Relaxed surfaces of LaSrZnTaO6 (P21)

Miller indices refer to the conventional cell with roughly a = 5.6 Å, b = 5.7 Å, c = 8.0 Å, beta = 90.0°. A slab's termination, or an adsorbate's site, needn't be the most stable one. Unless it was free, the lattice is the bulk crystal's, which may come from another functional.

A (011) slab (6 La, 36 O, 6 Sr, 6 Ta and 6 Zn atoms), relaxed in r2SCAN with the first 22 atoms held:
60
Lattice="5.641 0 0 0.001 9.8187 0 0 0 29.5222" pbc="T T F"
Zn 4.236 6.617 12.434
Zn 1.405 1.68 12.454
O 0.279 7.508 13.295
O 4.684 4.853 13.525
Sr 4.273 9.768 13.457
O 5.362 2.199 13.579
O 2.671 2.958 13.564
O 1.794 0.049 13.7
La 1.439 5.079 13.766
O 2.97 7.243 14.007
Ta 1.39 8.274 14.726
Ta 4.251 3.296 14.775
O 5.471 9.094 15.565
Sr 1.368 1.605 15.766
O 0.17 3.817 15.826
O 3.06 4.557 15.792
O 0.957 6.581 15.782
O 3.846 1.801 15.94
La 4.202 6.733 16.075
O 2.581 8.818 16.252
Zn 4.235 0.087 17.068
Zn 1.405 4.969 17.088
Zn 1.295 8.356 8.441
O 0.349 4.29 8.725
Sr 4.287 6.13 8.794
O 5.129 8.479 8.816
O 4.82 1.522 8.934
O 2.519 9.65 8.921
O 1.902 6.676 9.093
La 1.395 1.967 9.244
O 2.968 4.037 9.483
Ta 4.256 0.04 9.992
Ta 1.393 5.046 10.092
O 5.456 5.868 10.929
O 0.221 0.493 11.1
O 3.087 1.29 11.133
O 0.967 3.35 11.224
Sr 1.461 8.167 11.332
O 3.874 8.419 11.336
La 4.194 3.443 11.405
O 2.558 5.609 11.702
O 0.207 1.167 18.019
Sr 4.327 3.251 17.958
O 5.326 5.485 18.247
O 2.63 6.229 18.231
O 4.657 8.196 18.202
O 1.899 3.371 18.442
La 1.427 8.338 18.438
O 2.928 0.698 18.605
Ta 1.434 1.743 19.452
Ta 4.227 6.617 19.493
Sr 1.328 5.064 20.248
O 0.854 0.111 20.341
O 3.031 7.9 20.329
O 0.071 2.833 20.397
O 0.139 7.152 20.391
La 4.232 9.811 20.469
O 3.751 5.134 20.696
O 2.816 1.98 20.962
Zn 4.035 3.351 21.06

A (100) slab (4 La, 24 O, 4 Sr, 4 Ta and 4 Zn atoms), relaxed in r2SCAN:
40
Lattice="5.682 0 0 0 8.0076 0 0 0 27.2199" pbc="T T F"
O 1.507 1.797 8.102
O 4.51 1.81 8.278
Ta 2.942 2.096 9.238
O 2.952 4.058 9.219
Sr 0.083 3.745 9.302
La 0.221 0.33 9.468
Zn 2.757 5.963 9.722
O 2.87 7.948 9.692
O 0.838 5.92 10.259
O 1.418 2.092 10.695
O 4.143 2.087 10.965
O 3.954 5.84 11.244
O 5.652 7.973 11.852
Ta 0.032 5.985 12.114
La 3.109 0.119 12.175
Sr 2.821 3.844 12.211
Zn 0.097 2.035 12.291
O 0.182 4.081 12.447
O 1.661 6.305 13.218
O 1.786 1.683 13.478
O 4.627 6.323 13.741
O 4.502 1.701 14.002
O 3.023 3.925 14.773
Zn 2.938 5.97 14.929
Sr 5.662 4.162 15.009
La 0.268 7.887 15.045
Ta 2.873 2.021 15.106
O 2.811 0.032 15.368
O 1.113 2.165 15.976
O 1.302 5.918 16.255
O 4.259 5.914 16.525
O 3.679 2.085 16.96
O 0.029 0.058 17.528
Zn 5.598 2.043 17.498
La 3.062 7.675 17.752
Sr 2.924 4.261 17.918
O 0.111 3.948 18.001
Ta 0.101 5.91 17.982
O 1.669 6.196 18.942
O 4.348 6.208 19.117

A (011) slab (6 La, 36 O, 6 Sr, 6 Ta and 6 Zn atoms), relaxed in r2SCAN with the first 20 atoms held:
60
Lattice="5.641 0 0 0.001 9.8187 0 0 0 28.725" pbc="T T F"
Zn 4.235 0.087 12.454
Zn 1.405 4.969 12.473
O 0.278 0.978 13.315
Sr 4.272 3.238 13.476
O 4.684 8.141 13.544
O 5.362 5.487 13.599
O 2.671 6.247 13.583
O 1.794 3.337 13.719
La 1.439 8.367 13.785
O 2.969 0.712 14.027
Ta 1.389 1.744 14.746
Ta 4.251 6.585 14.795
O 5.47 2.564 15.584
O 0.956 0.05 15.802
Sr 1.368 4.893 15.785
O 0.17 7.105 15.845
O 3.06 7.845 15.811
O 3.846 5.089 15.96
La 4.201 0.203 16.095
O 2.58 2.288 16.271
Zn 1.501 1.678 8.016
Zn 4.487 6.557 8.387
O 0.225 7.771 8.497
O 4.856 4.778 8.697
O 5.481 2.088 8.938
O 2.682 2.953 8.929
Sr 4.316 9.798 8.949
O 1.913 0.087 9.1
O 2.9 7.13 9.201
La 1.535 4.985 9.262
Ta 4.337 3.245 9.993
Ta 1.407 8.286 10.037
O 5.546 9.081 10.922
O 0.269 3.842 11.049
O 3.177 4.559 11.045
O 0.962 6.559 11.013
O 3.936 1.781 11.179
Sr 1.439 1.619 11.305
O 2.67 8.754 11.482
La 4.212 6.722 11.639
Zn 4.277 3.355 17.212
Zn 1.389 8.307 17.27
O 0.28 4.316 17.855
O 5.265 8.797 18.046
O 4.761 1.576 18.056
O 2.717 9.577 18.122
Sr 4.185 6.615 18.299
O 1.712 6.658 18.392
La 1.486 1.788 18.585
O 2.986 3.982 18.672
Ta 4.305 0.065 19.523
Ta 1.313 5.003 19.46
O 0.375 0.32 20.268
O 3.301 1.498 20.341
O 0.758 3.317 20.318
O 5.436 5.822 20.254
O 3.756 8.353 20.416
Sr 1.397 7.967 20.615
La 4.119 3.704 20.71
O 2.542 5.471 20.854

A (10-1) slab (6 La, 36 O, 6 Sr, 6 Ta and 6 Zn atoms), relaxed in r2SCAN:
60
Lattice="5.682 0 0 0 9.7944 0 0 0 29.4483" pbc="T T F"
O 3.199 5.293 8.504
Zn 2.705 7.074 8.483
O 5.487 0.459 8.685
Sr 0.077 5.054 8.726
O 0.907 7.512 8.76
La 3.223 0.95 9.145
O 1.708 2.905 9.154
O 3.846 8.26 9.328
O 4.464 3.066 9.477
Ta 0.025 8.821 9.912
Ta 2.927 4.118 10.11
O 1.604 9.771 10.692
O 1.317 5.043 10.79
O 4.516 0.346 11.164
La 0.324 2.277 11.159
O 4.004 5.19 11.338
Sr 2.76 7.363 11.477
O 0.039 7.615 11.504
O 2.772 2.723 11.585
Zn 0.08 5.727 12.299
Zn 2.979 0.786 12.484
O 5.679 3.771 13.168
O 1.205 1.3 13.439
O 3.012 8.74 13.433
La 3.155 4.099 13.584
Sr 5.618 8.941 13.563
O 1.771 6.142 13.674
O 4.115 1.643 13.92
O 4.492 6.362 14.035
Ta 0.104 2.391 14.628
Ta 2.945 7.354 14.82
O 1.651 3.383 15.413
O 1.274 8.102 15.529
O 4.612 3.603 15.775
Sr 2.777 0.803 15.885
La 0.314 5.645 15.864
O 0.171 1.004 16.015
O 4.046 8.445 16.009
O 2.838 5.974 16.28
Zn 0.138 8.959 16.964
Zn 2.921 4.017 17.149
O 2.88 2.13 17.945
O 5.613 7.022 17.863
Sr 5.601 2.382 17.971
O 1.163 4.555 18.11
La 3.165 7.468 18.289
O 1.675 9.398 18.284
O 4.158 4.702 18.659
O 4.445 9.768 18.757
Ta 0.086 5.627 19.338
Ta 2.866 0.923 19.536
O 1.623 6.679 19.971
O 1.005 1.485 20.12
O 4.549 6.839 20.294
La 0.382 8.794 20.303
O 3.748 2.233 20.689
Sr 2.918 4.691 20.723
O 2.646 9.286 20.763
O 0.358 4.452 20.944
Zn 5.546 2.671 20.965

A (101) slab (6 La, 36 O, 6 Sr, 6 Ta and 6 Zn atoms), relaxed in r2SCAN:
60
Lattice="5.682 0 0 0 9.7955 0 0 0 29.4857" pbc="T T F"
O 0.863 1.999 8.537
Zn 2.705 2.165 8.498
O 1.661 6.048 8.736
Sr 2.86 8.509 8.77
O 3.979 0.912 8.951
La 0.058 4.304 9.227
O 4.437 6.322 9.164
O 0.515 8.952 9.241
O 3.216 3.79 9.339
Ta 0.047 0.81 9.961
Ta 2.894 5.705 10.129
O 5.479 2.628 10.919
O 2.758 7.462 10.979
Sr 0.013 7.397 11.134
O 1.609 0.641 11.244
O 1.315 5.017 11.199
O 4.605 0.134 11.498
La 3.141 2.494 11.528
O 4.081 4.96 11.595
Zn 2.913 9.005 12.347
Zn 0.05 4.117 12.529
O 1.169 8.194 13.25
O 1.68 3.065 13.345
La 0.282 0.847 13.499
Sr 2.748 5.789 13.537
O 4.462 2.817 13.638
O 4.111 7.886 13.63
O 0.168 5.604 13.936
O 2.794 0.652 13.952
Ta 0.032 7.405 14.606
Ta 2.873 2.488 14.88
O 3.009 4.289 15.549
O 5.635 9.24 15.533
O 1.621 7.075 15.848
O 1.27 2.006 15.855
Sr 5.589 4.103 15.948
La 3.123 9.046 15.987
O 4.521 6.827 16.141
O 4.01 1.699 16.236
Zn 2.891 5.776 16.956
Zn 0.072 0.887 17.139
O 1.24 4.932 17.89
La 0.3 7.399 17.958
O 1.764 9.759 17.987
O 4.45 9.252 18.242
O 4.156 4.876 18.286
Sr 2.854 2.496 18.352
O 5.599 2.43 18.507
O 2.638 7.264 18.567
Ta 0.053 4.188 19.357
Ta 2.888 9.082 19.525
O 0.375 6.103 20.146
O 3.356 0.941 20.245
O 1.596 3.57 20.322
La 2.899 5.588 20.259
O 1.138 8.98 20.535
Sr 0.019 1.384 20.716
O 4.502 3.845 20.75
O 3.704 7.894 20.949
Zn 5.546 7.727 20.987

A (010) slab (4 La, 24 O, 4 Sr, 4 Ta and 4 Zn atoms), relaxed in r2SCAN with the first 16 atoms held:
40
Lattice="5.641 0 0 0.001 8.0076 0 0 0 27.3319" pbc="T T F"
Sr 4.273 3.997 12.1
O 0.957 0.052 12.152
Ta 1.39 2.044 12.271
Zn 1.406 5.989 12.284
O 1.795 3.938 12.356
La 4.202 0.006 12.48
O 5.471 2.228 13.43
O 5.363 5.76 13.502
O 2.581 1.605 13.83
O 2.672 6.389 13.929
Sr 1.369 4.011 14.941
O 4.685 7.956 14.993
Zn 4.236 2.019 15.125
Ta 4.252 5.964 15.112
O 3.846 4.07 15.197
La 1.44 8.001 15.321
O 5.512 5.77 7.992
O 2.59 6.267 8.44
Sr 1.382 4.224 9.173
Ta 4.258 5.983 9.279
O 4.624 0.045 9.449
O 3.901 3.959 9.522
Zn 4.319 1.992 9.724
La 1.389 7.745 9.716
O 0.446 2.262 10.547
O 0.173 5.811 10.648
O 3.075 6.38 11.103
O 3.011 1.639 11.152
O 0.181 5.707 16.28
O 0.248 2.15 16.402
O 2.932 1.704 16.699
O 3.206 6.37 16.805
Sr 4.297 3.879 17.7
Zn 1.502 5.973 17.713
O 1.01 7.897 17.827
La 4.274 0.337 18.038
Ta 1.447 2.111 18.134
O 1.776 4.048 18.068
O 5.451 2.157 19.035
O 2.729 1.52 19.324

A (102) slab (8 La, 48 O, 8 Sr, 8 Ta and 8 Zn atoms), relaxed in r2SCAN:
80
Lattice="5.682 0 0 0 13.8356 0 0 0 29.7232" pbc="T T F"
O 2.839 9.823 7.777
O 4.333 5.838 8.786
O 1.521 6.123 8.761
La 3.04 7.631 8.989
O 3.33 12.768 9.018
Sr 2.76 1.227 9.138
Zn 2.867 4.645 9.23
Ta 2.84 10.983 9.173
O 0.325 0.774 9.447
O 1.39 3.337 9.697
O 4.167 3.056 9.913
O 1.294 10.769 10.201
O 4.138 10.335 10.339
La 0.142 5.671 10.488
Ta 0.093 2.257 10.593
Sr 5.425 12.652 10.746
Zn 0.042 9.17 11.032
O 1.671 7.971 11.145
O 2.779 5.363 11.171
O 4.425 7.628 11.274
O 1.681 1.479 11.792
O 4.531 1.095 11.853
O 5.639 3.614 12.147
La 3.109 3.421 12.402
Ta 2.86 6.912 12.402
Sr 2.695 10.354 12.508
Zn 2.898 0.029 12.61
O 0.111 10.038 12.801
O 1.22 12.639 12.829
O 4.123 12.31 13.01
O 1.323 6.141 13.319
O 4.082 5.784 13.482
O 2.993 8.321 13.767
La 0.244 1.279 13.854
Zn 0.069 4.667 13.975
Ta 0.026 11.576 13.974
Sr 5.534 7.966 14.152
O 2.725 0.765 14.47
O 1.659 3.299 14.464
O 4.411 3.012 14.675
O 1.57 10.894 15.048
O 4.5 10.607 15.259
O 5.566 13.141 15.254
Sr 2.693 5.939 15.571
Ta 2.867 2.33 15.749
Zn 2.91 9.239 15.748
La 3.085 12.627 15.869
O 0.152 5.584 15.957
O 1.241 8.122 16.242
O 4.164 7.764 16.404
O 1.282 1.596 16.713
O 4.061 1.267 16.894
O 2.952 3.867 16.922
Zn 0.057 0.041 17.113
Sr 5.536 3.552 17.215
Ta 0.019 6.994 17.321
La 0.268 10.485 17.321
O 2.798 10.292 17.576
O 4.522 12.426 17.931
O 1.69 12.811 17.871
O 1.584 6.278 18.45
O 4.512 5.935 18.578
O 5.62 8.543 18.553
Zn 2.883 4.736 18.692
Sr 2.584 1.254 18.977
Ta 2.934 11.648 19.13
La 2.983 8.235 19.235
O 1.297 3.571 19.384
O 4.135 3.137 19.522
O 1.326 10.849 19.81
O 4.231 10.569 20.026
O 3.166 13.131 20.276
Ta 5.681 2.923 20.55
Zn 0.026 9.261 20.494
Sr 5.601 12.679 20.585
O 0.489 1.138 20.705
La 0.199 6.275 20.734
O 1.492 8.068 20.937
O 4.362 7.783 20.962
O 5.68 4.083 21.946

A (012) slab (8 La, 48 O, 8 Sr, 8 Ta and 8 Zn atoms), relaxed in r2SCAN with the first 29 atoms held:
80
Lattice="5.641 0 0 0.001 13.9019 0 0 0 28.4636" pbc="T T F"
Zn 4.236 12.829 11.813
O 1.794 2.414 11.923
Ta 4.251 5.834 11.854
La 4.202 9.508 11.935
O 0.278 0.055 12.328
O 3.06 7.361 12.393
O 0.17 6.675 12.671
O 2.969 0.041 13.088
Ta 1.389 1.254 13.422
Sr 1.368 4.569 13.352
O 4.684 11.529 13.43
O 3.846 4.813 13.451
Zn 1.405 8.181 13.477
La 1.439 11.823 13.582
O 5.47 2.306 13.939
O 2.671 9.756 14.098
O 5.362 9.045 14.366
O 2.58 2.275 14.679
O 0.956 0.009 14.982
Sr 4.272 6.884 15
Zn 4.235 3.572 15.086
Ta 4.251 10.478 15.127
La 4.201 0.25 15.207
O 1.794 7.059 15.196
O 0.278 4.699 15.601
O 3.06 12.006 15.666
O 0.17 11.32 15.944
O 2.969 4.686 16.361
Sr 1.368 9.214 16.625
O 4.861 13.837 7.476
O 3.563 2.816 8.041
O 3.109 7.048 8.087
Sr 4.28 11.659 8.371
La 4.187 5.117 8.502
Ta 4.58 1.372 8.562
O 0.792 5.25 8.698
Zn 4.263 8.33 8.79
O 1.896 11.853 8.778
O 0.157 9.465 8.966
O 0.52 2.062 9.283
O 2.936 9.422 9.817
Zn 1.23 3.817 9.999
La 1.502 7.111 9.996
O 3.844 0.548 10.091
Ta 1.352 10.583 10.078
Sr 1.491 13.836 10.213
O 4.748 6.981 10.255
O 5.405 11.716 10.559
O 2.757 5.038 10.713
O 5.363 4.365 11.184
O 2.53 11.653 11.436
O 0.919 9.427 11.718
Sr 4.236 2.331 11.843
O 4.725 2.219 16.733
Ta 1.372 5.876 16.668
O 3.816 9.476 16.738
Zn 1.423 12.85 16.68
La 1.431 2.47 16.787
O 5.537 7.062 17.139
O 2.819 0.375 17.271
O 5.604 13.752 17.755
O 2.552 6.936 18.023
O 0.859 4.647 18.224
Sr 4.215 11.714 18.175
Zn 4.288 8.013 18.384
Ta 4.261 1.186 18.506
La 4.082 4.844 18.625
O 1.866 11.366 18.551
O 2.922 2.571 18.836
O 5.326 9.591 19.092
O 0.098 2.106 19.445
Zn 1.404 3.458 19.833
O 4.796 6.654 19.827
O 3.78 13.805 19.774
Sr 1.355 13.792 19.935
Ta 1.113 10.4 19.981
La 1.393 6.788 20.172
O 2.41 4.841 20.551
O 2.149 9.027 20.644
O 0.6 11.776 21.049

A (112) slab (8 La, 48 O, 8 Sr, 8 Ta and 8 Zn atoms), relaxed in r2SCAN with the first 32 atoms held:
80
Lattice="8.0066 0 0 -0.0574 11.3241 0 0 0 27.2059" pbc="T T F"
O 0.982 9.232 11.819
O 1.006 3.044 12.103
O 5.141 3.921 12.134
Sr 0.97 6.446 12.083
Sr 4.914 6.414 12.135
Zn 3.09 3.521 12.21
Ta 7.067 3.533 12.234
Zn 3.055 9.155 12.191
Ta 7.067 9.156 12.154
La 1.259 0.589 12.279
La 5.221 0.569 12.317
O 5.114 9.254 12.658
O 7.287 10.841 13.287
O 3.366 1.784 13.382
O 7.413 5.033 13.412
O 2.733 7.541 13.482
O 6.789 2.303 13.724
O 7.334 8.092 13.839
O 2.646 10.46 13.814
O 2.867 4.741 13.892
O 5.014 6.402 14.649
O 5.038 0.213 14.933
Sr 5.002 3.615 14.914
Zn 7.123 0.691 15.041
O 1.167 1.091 14.964
Sr 0.94 3.583 14.966
Ta 3.092 6.325 14.985
Zn 7.087 6.324 15.022
Ta 3.093 0.703 15.065
La 1.19 9.062 15.148
La 5.234 9.082 15.11
O 1.14 6.423 15.489
O 2.839 1.892 8.016
O 7.156 2.489 8.435
O 2.991 4.653 8.367
O 2.968 10.193 8.369
Ta 3.156 0.539 9.241
O 5.092 0.601 9.195
La 5.121 3.182 9.247
O 5.013 6.339 9.241
O 1.073 6.644 9.219
La 1.193 3.145 9.252
Ta 3 6.164 9.443
Sr 1.124 9.197 9.445
Sr 4.902 9.201 9.42
Zn 7.105 0.779 9.491
Zn 7.011 6.235 9.603
O 1.137 0.582 9.798
O 7.326 4.58 10.516
O 3.171 7.926 10.46
O 6.803 10.263 10.546
O 3.339 2.27 10.556
O 2.85 5.236 11.027
O 6.718 1.898 11.118
O 6.861 7.557 11.059
O 3.285 10.88 11.109
O 3.297 8.043 16.045
O 6.868 4.631 16.202
O 7.253 10.297 16.161
O 3.397 2.211 16.264
O 6.699 7.621 16.624
O 3.434 5.299 16.705
O 2.853 10.873 16.668
O 7.001 1.908 16.789
Sr 0.953 0.773 17.607
Zn 3.118 3.619 17.569
O 1.023 8.98 17.646
Sr 5.162 0.671 17.696
O 1.073 3.396 17.791
Ta 7.015 3.666 17.756
Zn 3.099 9.033 17.791
O 5.087 9.437 17.798
Ta 7.063 9.34 18.006
La 1.021 6.615 18.095
O 5.151 3.352 18.208
La 5.171 6.637 18.186
O 7.2 5.163 18.885
O 3.09 7.338 18.862
O 7.167 10.989 18.866
O 7.064 7.9 19.211
